Relaxed structures from a DFT study of As substituting for Si at the (131) twin boundary in C54 TiSi2

They can include metastable forms and reference structures, such as a clean host or a free molecule. Learned potentials proposed many of the starting structures, and made any amorphous part.

A slab (1 As, 95 Si and 48 Ti atoms), relaxed in r2SCAN with the first 24 atoms held:
144
Lattice="6.2638 7.4844 0 -3.5063 7.4844 0 0 0 38.73" pbc="T T F"
Si 1.315 4.378 17.936
Si 2.694 11.862 17.936
Ti 0.093 6.913 18.009
Ti 4.978 6.913 18.009
Si -1.007 9.375 18.069
Si 3.877 9.375 18.069
Si -2.359 6.437 18.291
Si 2.526 6.437 18.291
Si 0.026 1.689 18.4
Si 1.405 9.173 18.4
Ti -1.11 4.064 18.481
Ti 0.269 11.548 18.481
Ti 1.395 2.971 20.236
Si 0.334 5.364 20.227
Ti 2.774 10.455 20.236
Si 1.713 12.848 20.227
Si -0.907 8.068 20.274
Si 3.978 8.069 20.274
Si 0.205 0.783 20.758
Ti -2.143 5.876 20.789
Ti 2.742 5.876 20.789
Si 1.584 8.267 20.758
Si -1.062 3.403 20.951
Si 0.317 10.887 20.951
As 1.077 2.026 6.26
Si 3.603 6.99 6.534
Si 2.454 9.408 6.507
Ti 1.323 11.938 6.535
Ti -0.043 4.488 6.572
Si -1.227 6.819 6.577
Si 1.193 6.704 7.032
Si 2.516 14.107 7.037
Si 2.387 4.057 7.13
Ti -0.005 9.124 7.084
Ti 4.964 9.126 7.1
Si 3.763 11.476 7.093
Si -1.234 5.541 8.731
Si 3.669 5.555 8.716
Ti -2.413 8.012 8.676
Ti 2.477 7.971 8.805
Si 1.336 10.435 8.804
Si -0.068 2.995 8.856
Ti 1.213 5.132 9.324
Si -1.117 10.147 9.302
Si 3.763 10.125 9.304
Ti 2.586 12.594 9.318
Si 0.022 7.601 9.371
Si 4.939 7.598 9.362
Si -0.057 1.487 11.053
Ti -1.232 3.971 11.074
Si -2.409 6.463 11.085
Si 2.48 6.453 11.106
Si 1.313 8.973 11.052
Ti 0.148 11.456 11.072
Si 0.037 6.118 11.614
Si 4.928 6.113 11.607
Ti 3.766 8.588 11.647
Si 1.213 3.583 11.654
Ti -1.122 8.59 11.653
Si 2.589 11.066 11.655
Si 2.488 4.989 13.31
Si 3.867 12.474 13.303
Ti 1.312 7.461 13.365
Ti 6.198 7.463 13.359
Si 0.15 9.935 13.396
Si 5.035 9.934 13.394
Si 1.217 2.108 13.902
Ti 0.049 4.592 13.933
Si 2.595 9.593 13.898
Ti 1.429 12.076 13.93
Si -1.129 7.068 13.968
Si 3.757 7.069 13.967
Ti 2.49 3.462 15.626
Si 0.142 8.467 15.633
Si 5.027 8.467 15.632
Ti 3.868 10.947 15.623
Si 1.339 5.948 15.659
Si 2.718 13.435 15.655
Si 0.043 3.075 16.224
Si -1.095 5.591 16.16
Si 3.79 5.591 16.16
Si 1.423 10.56 16.224
Ti -2.294 8.087 16.257
Ti 2.592 8.087 16.256
Ti 0.246 6.984 22.454
Ti 5.131 6.984 22.454
Si -0.931 9.443 22.499
Si 3.954 9.443 22.499
Si 1.446 4.513 22.565
Si 2.825 11.997 22.565
Ti 0.141 2.383 23.061
Si -1.003 4.841 23.061
Si 3.882 4.841 23.061
Si -2.202 7.376 23.122
Si 2.683 7.376 23.122
Ti 1.52 9.868 23.061
Ti 2.593 3.526 24.824
Si 1.421 5.994 24.792
Si 0.265 8.531 24.841
Si 5.15 8.531 24.841
Ti 3.972 11.011 24.824
Si 2.799 13.479 24.792
Si -2.181 8.864 25.339
Si 2.704 8.864 25.339
Si 0.152 3.91 25.411
Ti -1.022 6.394 25.376
Ti 3.863 6.394 25.376
Si 1.531 11.395 25.411
Si -1.116 2.518 27.072
Si -2.293 5.048 27.125
Si 2.592 5.048 27.125
Ti -3.457 7.523 27.081
Ti 1.428 7.523 27.081
Si 0.262 10.002 27.072
Si 0.148 5.389 27.642
Si 1.526 12.873 27.642
Ti 1.328 2.906 27.659
Si -1.018 7.915 27.688
Si 3.867 7.915 27.688
Ti 2.707 10.39 27.659
Si 0.065 1.584 29.441
Ti -1.117 4.066 29.435
Si -2.296 6.534 29.369
Si 2.589 6.534 29.369
Si 1.443 9.068 29.441
Ti 0.262 11.55 29.435
Ti 0.143 6.908 29.939
Ti 5.028 6.908 29.939
Si -0.98 9.386 29.919
Si 3.905 9.386 29.919
Si 1.33 4.484 30.039
Si 2.709 11.968 30.039
Si 0.064 2.947 31.632
Ti -2.28 8.081 31.644
Ti 2.604 8.082 31.644
Si 1.443 10.431 31.632
Si -1.16 5.635 31.717
Si 3.725 5.635 31.717
Ti 2.521 3.412 32.197
Si 1.283 5.927 32.205
Si 0.139 8.35 32.237
Si 5.024 8.349 32.237
Ti 3.9 10.896 32.197
Si 2.662 13.412 32.204

A slab (1 As, 95 Si and 48 Ti atoms), relaxed in r2SCAN with the first 24 atoms held:
144
Lattice="6.2638 7.4844 0 -3.5063 7.4844 0 0 0 38.73" pbc="T T F"
Si 1.315 4.378 17.936
Si 2.694 11.862 17.936
Ti 0.093 6.913 18.009
Ti 4.978 6.913 18.009
Si -1.007 9.375 18.069
Si 3.877 9.375 18.069
Si -2.359 6.437 18.291
Si 2.526 6.437 18.291
Si 0.026 1.689 18.4
Si 1.405 9.173 18.4
Ti -1.11 4.064 18.481
Ti 0.269 11.548 18.481
Ti 1.395 2.971 20.236
Si 0.334 5.364 20.227
Ti 2.774 10.455 20.236
Si 1.713 12.848 20.227
Si -0.907 8.068 20.274
Si 3.978 8.069 20.274
Si 0.205 0.783 20.758
Ti -2.143 5.876 20.789
Ti 2.742 5.876 20.789
Si 1.584 8.267 20.758
Si -1.062 3.403 20.951
Si 0.317 10.887 20.951
Si 1.095 1.937 6.496
Ti -0.031 4.477 6.539
Si -1.265 6.99 6.534
Si 3.62 6.99 6.534
Si 2.474 9.421 6.496
Ti 1.347 11.961 6.539
Si 1.175 6.692 7.026
Si 2.554 14.176 7.026
Si 2.397 4.012 7.105
Ti 0.056 9.142 7.096
Ti 4.941 9.142 7.096
Si 3.775 11.497 7.105
Si -1.221 5.549 8.695
Si 3.664 5.549 8.695
Si -0.025 2.969 8.813
Ti -2.407 7.977 8.79
Ti 2.478 7.977 8.791
Si 1.354 10.453 8.813
Ti 1.218 5.131 9.306
Si -1.106 10.135 9.293
Si 3.779 10.135 9.293
Ti 2.596 12.615 9.306
Si 0.039 7.599 9.37
Si 4.925 7.599 9.369
Si -0.061 1.495 11.052
Ti -1.225 3.974 11.074
Si -2.402 6.455 11.096
Si 2.483 6.455 11.096
Si 1.318 8.98 11.052
Ti 0.153 11.458 11.074
Si 0.043 6.115 11.611
Si 4.928 6.115 11.611
Ti -1.12 8.592 11.649
Ti 3.765 8.592 11.649
Si 1.217 3.589 11.653
Si 2.596 11.073 11.653
Si 2.491 4.988 13.309
Si 3.87 12.472 13.308
Ti 1.315 7.462 13.362
Ti 6.2 7.463 13.361
Si 0.151 9.936 13.395
Si 5.036 9.936 13.394
Si 1.217 2.11 13.899
Ti 0.052 4.592 13.93
Si 2.596 9.595 13.899
Ti 1.431 12.076 13.93
Si -1.126 7.068 13.967
Si 3.759 7.068 13.966
Ti 2.491 3.462 15.626
Si 0.143 8.468 15.632
Si 5.028 8.468 15.631
Ti 3.87 10.946 15.626
Si 1.34 5.949 15.658
Si 2.718 13.434 15.658
Si 0.044 3.076 16.224
Si -1.095 5.59 16.16
Si 3.79 5.591 16.16
Si 1.423 10.561 16.224
Ti -2.293 8.088 16.256
Ti 2.592 8.088 16.256
Ti 0.246 6.983 22.455
Ti 5.131 6.984 22.455
Si -0.932 9.442 22.498
Si 3.954 9.443 22.498
Si 1.445 4.511 22.563
Si 2.824 11.996 22.565
Ti 0.141 2.383 23.062
Si -1.003 4.841 23.062
Si 3.882 4.84 23.06
Si -2.202 7.376 23.123
Si 2.682 7.375 23.12
Ti 1.52 9.868 23.06
Ti 2.592 3.527 24.825
Si 1.42 5.996 24.79
Si 0.264 8.531 24.841
Si 5.15 8.528 24.842
Ti 3.973 11.01 24.824
Si 2.8 13.48 24.791
Si -2.182 8.865 25.344
Si 2.704 8.864 25.334
Si 0.152 3.915 25.415
Ti -1.022 6.395 25.378
Ti 3.861 6.392 25.373
Si 1.531 11.396 25.406
Si -1.117 2.519 27.066
Si -2.294 5.047 27.128
Si 2.59 5.057 27.136
Ti -3.454 7.52 27.089
Ti 1.429 7.524 27.076
Si 0.262 10 27.064
Si 0.144 5.399 27.649
Si 1.525 12.87 27.629
Ti 1.328 2.906 27.661
Si -1.012 7.918 27.694
Si 3.864 7.915 27.685
Ti 2.703 10.389 27.657
Si 2.579 6.525 29.341
Si 0.059 1.583 29.442
Ti -1.117 4.054 29.422
Si -2.281 6.534 29.362
Si 1.43 9.074 29.442
Ti 0.258 11.546 29.416
Ti 5.026 6.912 29.924
Si -0.992 9.384 29.91
Si 3.892 9.383 29.913
Si 1.323 4.467 30.025
Si 2.715 11.972 30.015
Ti 0.156 6.911 30.05
Si 0.046 2.943 31.639
Ti 2.578 8.065 31.628
Si -1.221 5.569 31.684
Si 3.776 5.614 31.679
Ti -2.295 8.054 31.651
Si 1.45 10.503 31.67
Ti 2.499 3.446 32.18
Si 5.003 8.338 32.215
Si 0.089 8.574 32.163
Ti 3.894 10.879 32.208
Si 2.645 13.414 32.227
As 1.464 5.907 32.497

A slab (1 As, 95 Si and 48 Ti atoms), relaxed in r2SCAN with the first 24 atoms held:
144
Lattice="6.2638 7.4844 0 -3.5063 7.4844 0 0 0 38.73" pbc="T T F"
Si 1.315 4.378 17.936
Si 2.694 11.862 17.936
Ti 0.093 6.913 18.009
Ti 4.978 6.913 18.009
Si -1.007 9.375 18.069
Si 3.877 9.375 18.069
Si -2.359 6.437 18.291
Si 2.526 6.437 18.291
Si 0.026 1.689 18.4
Si 1.405 9.173 18.4
Ti -1.11 4.064 18.481
Ti 0.269 11.548 18.481
Ti 1.395 2.971 20.236
Si 0.334 5.364 20.227
Ti 2.774 10.455 20.236
Si 1.713 12.848 20.227
Si -0.907 8.068 20.274
Si 3.978 8.069 20.274
Si 0.205 0.783 20.758
Ti -2.143 5.876 20.789
Ti 2.742 5.876 20.789
Si 1.584 8.267 20.758
Si -1.062 3.403 20.951
Si 0.317 10.887 20.951
Si 1.093 1.936 6.495
Ti -0.034 4.476 6.539
Si -1.267 6.989 6.534
Si 3.618 6.99 6.534
Si 2.472 9.42 6.495
Ti 1.345 11.96 6.539
Si 1.173 6.692 7.026
Si 2.552 14.176 7.026
Si 2.394 4.012 7.105
Ti 0.053 9.142 7.096
Ti 4.938 9.142 7.096
Si 3.773 11.496 7.105
Si -1.223 5.549 8.695
Si 3.662 5.549 8.695
Si -0.027 2.968 8.813
Ti -2.409 7.976 8.791
Ti 2.476 7.976 8.791
Si 1.352 10.453 8.813
Ti 1.216 5.13 9.306
Si -1.108 10.135 9.293
Si 3.777 10.135 9.293
Ti 2.594 12.615 9.306
Si 0.038 7.598 9.37
Si 4.922 7.598 9.37
Si -0.063 1.495 11.052
Ti -1.227 3.973 11.074
Si -2.404 6.454 11.096
Si 2.481 6.454 11.096
Si 1.316 8.98 11.052
Ti 0.152 11.458 11.074
Si 0.042 6.115 11.611
Si 4.927 6.115 11.611
Ti -1.122 8.592 11.649
Ti 3.763 8.592 11.649
Si 1.215 3.589 11.653
Si 2.594 11.073 11.653
Si 2.49 4.988 13.308
Si 3.868 12.472 13.308
Ti 1.314 7.462 13.361
Ti 6.199 7.462 13.361
Si 0.15 9.936 13.395
Si 5.035 9.936 13.394
Si 1.216 2.11 13.899
Ti 0.05 4.591 13.931
Si 2.595 9.595 13.899
Ti 1.429 12.076 13.931
Si -1.127 7.067 13.967
Si 3.758 7.067 13.966
Ti 2.49 3.461 15.626
Si 0.143 8.468 15.631
Si 5.027 8.467 15.632
Ti 3.869 10.946 15.626
Si 1.339 5.949 15.657
Si 2.718 13.433 15.658
Si 0.044 3.076 16.224
Si -1.095 5.59 16.16
Si 3.79 5.591 16.16
Si 1.423 10.56 16.224
Ti -2.293 8.087 16.256
Ti 2.592 8.087 16.256
Ti 0.246 6.983 22.453
Ti 5.131 6.984 22.455
Si -0.93 9.442 22.498
Si 3.954 9.442 22.499
Si 1.446 4.511 22.563
Si 2.825 11.997 22.564
Ti 0.142 2.383 23.06
Si -1.003 4.841 23.06
Si 3.882 4.841 23.061
Si -2.203 7.377 23.122
Si 2.682 7.375 23.123
Ti 1.52 9.868 23.062
Ti 2.595 3.525 24.824
Si 1.421 5.997 24.795
Si 0.265 8.533 24.845
Si 5.15 8.531 24.842
Ti 3.974 11.011 24.822
Si 2.799 13.477 24.791
Si -2.183 8.863 25.337
Si 2.704 8.867 25.34
Si 0.153 3.909 25.406
Ti -1.022 6.392 25.373
Ti 3.864 6.391 25.378
Si 1.534 11.395 25.413
Si -1.118 2.522 27.068
Si -2.297 5.049 27.123
Si 2.587 5.045 27.124
Ti -3.46 7.525 27.081
Ti 1.426 7.519 27.077
Si 0.263 10.005 27.073
Si 0.145 5.387 27.64
Si 1.516 12.868 27.642
Ti 1.329 2.905 27.66
Si -1.016 7.923 27.69
Si 3.864 7.923 27.688
Ti 2.703 10.398 27.672
Si 2.596 6.515 29.35
Si 0.067 1.586 29.439
Ti -1.112 4.064 29.435
Si -2.285 6.541 29.363
Si 1.445 9.037 29.398
Ti 0.272 11.552 29.487
Ti 0.158 6.907 29.93
Ti 5.036 6.912 29.919
Si -0.973 9.371 29.92
Si 3.897 9.374 29.901
Si 1.327 4.482 30.032
Si 2.738 12.007 30.017
Si 0.043 2.932 31.632
Ti -2.297 8.081 31.639
Ti 2.58 8.062 31.607
Si -1.184 5.664 31.73
Si 3.699 5.716 31.744
As 1.422 10.344 32.041
Ti 2.511 3.434 32.171
Si 1.284 5.898 32.218
Si 4.993 8.335 32.221
Ti 3.877 10.898 32.175
Si 2.639 13.423 32.222
Si 0.109 8.169 32.31

A slab (96 Si and 48 Ti atoms), relaxed in r2SCAN with the first 24 atoms held:
144
Lattice="6.2638 7.4844 0 -3.5063 7.4844 0 0 0 38.73" pbc="T T F"
Si 1.315 4.378 17.936
Si 2.694 11.862 17.936
Ti 0.093 6.913 18.009
Ti 4.978 6.913 18.009
Si -1.007 9.375 18.069
Si 3.877 9.375 18.069
Si -2.359 6.437 18.291
Si 2.526 6.437 18.291
Si 0.026 1.689 18.4
Si 1.405 9.173 18.4
Ti -1.11 4.064 18.481
Ti 0.269 11.548 18.481
Ti 1.395 2.971 20.236
Si 0.334 5.364 20.227
Ti 2.774 10.455 20.236
Si 1.713 12.848 20.227
Si -0.907 8.068 20.274
Si 3.978 8.069 20.274
Si 0.205 0.783 20.758
Ti -2.143 5.876 20.789
Ti 2.742 5.876 20.789
Si 1.584 8.267 20.758
Si -1.062 3.403 20.951
Si 0.317 10.887 20.951
Si 1.086 1.932 6.496
Ti -0.042 4.47 6.537
Si -1.273 6.983 6.532
Si 3.609 6.982 6.535
Si 2.464 9.413 6.494
Ti 1.338 11.953 6.539
Si 1.165 6.685 7.027
Si 2.546 14.166 7.027
Si 2.387 4.007 7.103
Ti 0.046 9.135 7.096
Ti 4.931 9.134 7.095
Si 3.766 11.488 7.106
Si -1.229 5.543 8.693
Si 3.655 5.542 8.696
Si -0.033 2.962 8.812
Ti -2.416 7.969 8.789
Ti 2.469 7.969 8.79
Si 1.345 10.446 8.813
Ti 1.209 5.124 9.307
Si -1.114 10.129 9.292
Si 3.771 10.128 9.293
Ti 2.588 12.608 9.307
Si 0.03 7.592 9.37
Si 4.916 7.592 9.369
Si -0.068 1.49 11.051
Ti -1.233 3.968 11.073
Si -2.409 6.449 11.095
Si 2.476 6.449 11.096
Si 1.31 8.974 11.051
Ti 0.146 11.452 11.073
Si 0.036 6.11 11.611
Si 4.921 6.11 11.611
Ti -1.128 8.586 11.649
Ti 3.757 8.586 11.649
Si 1.21 3.584 11.654
Si 2.589 11.068 11.654
Si 2.486 4.984 13.308
Si 3.865 12.468 13.307
Ti 1.31 7.458 13.361
Ti 6.195 7.458 13.361
Si 0.146 9.932 13.394
Si 5.031 9.932 13.394
Si 1.212 2.107 13.899
Ti 0.047 4.588 13.931
Si 2.591 9.591 13.899
Ti 1.426 12.072 13.931
Si -1.131 7.064 13.967
Si 3.754 7.064 13.967
Ti 2.488 3.459 15.625
Si 0.14 8.465 15.631
Si 5.026 8.465 15.631
Ti 3.867 10.943 15.625
Si 1.337 5.947 15.657
Si 2.716 13.431 15.657
Si 0.042 3.074 16.224
Si -1.097 5.589 16.16
Si 3.788 5.589 16.16
Si 1.421 10.558 16.224
Ti -2.295 8.086 16.256
Ti 2.59 8.086 16.256
Ti 0.246 6.983 22.454
Ti 5.131 6.983 22.454
Si -0.931 9.442 22.499
Si 3.954 9.442 22.499
Si 1.446 4.511 22.565
Si 2.824 11.996 22.565
Ti 0.141 2.382 23.061
Si -1.003 4.84 23.062
Si 3.882 4.84 23.062
Si -2.203 7.374 23.123
Si 2.682 7.375 23.123
Ti 1.52 9.866 23.061
Ti 2.593 3.523 24.823
Si 1.42 5.992 24.792
Si 0.264 8.528 24.841
Si 5.149 8.528 24.841
Ti 3.971 11.008 24.823
Si 2.799 13.476 24.792
Si -2.181 8.862 25.34
Si 2.704 8.862 25.34
Si 0.152 3.907 25.412
Ti -1.023 6.391 25.377
Ti 3.862 6.391 25.377
Si 1.53 11.392 25.412
Si -1.117 2.514 27.072
Si -2.294 5.044 27.125
Si 2.591 5.044 27.125
Ti -3.458 7.52 27.082
Ti 1.427 7.52 27.082
Si 0.261 9.999 27.072
Si 0.147 5.385 27.642
Si 1.526 12.869 27.642
Ti 1.327 2.902 27.659
Si -1.019 7.911 27.689
Si 3.866 7.911 27.689
Ti 2.706 10.386 27.659
Si 0.063 1.579 29.441
Ti -1.118 4.061 29.435
Si -2.297 6.529 29.37
Si 2.588 6.529 29.37
Si 1.442 9.063 29.441
Ti 0.261 11.545 29.435
Ti 0.142 6.903 29.94
Ti 5.027 6.903 29.94
Si -0.982 9.38 29.92
Si 3.903 9.38 29.92
Si 1.329 4.479 30.039
Si 2.708 11.963 30.039
Si 0.063 2.941 31.632
Ti -2.282 8.076 31.645
Ti 2.603 8.076 31.645
Si 1.441 10.426 31.632
Si -1.161 5.629 31.718
Si 3.724 5.629 31.718
Ti 2.519 3.406 32.197
Si 1.282 5.922 32.206
Si 0.138 8.344 32.238
Si 5.023 8.344 32.238
Ti 3.898 10.891 32.197
Si 2.66 13.406 32.206
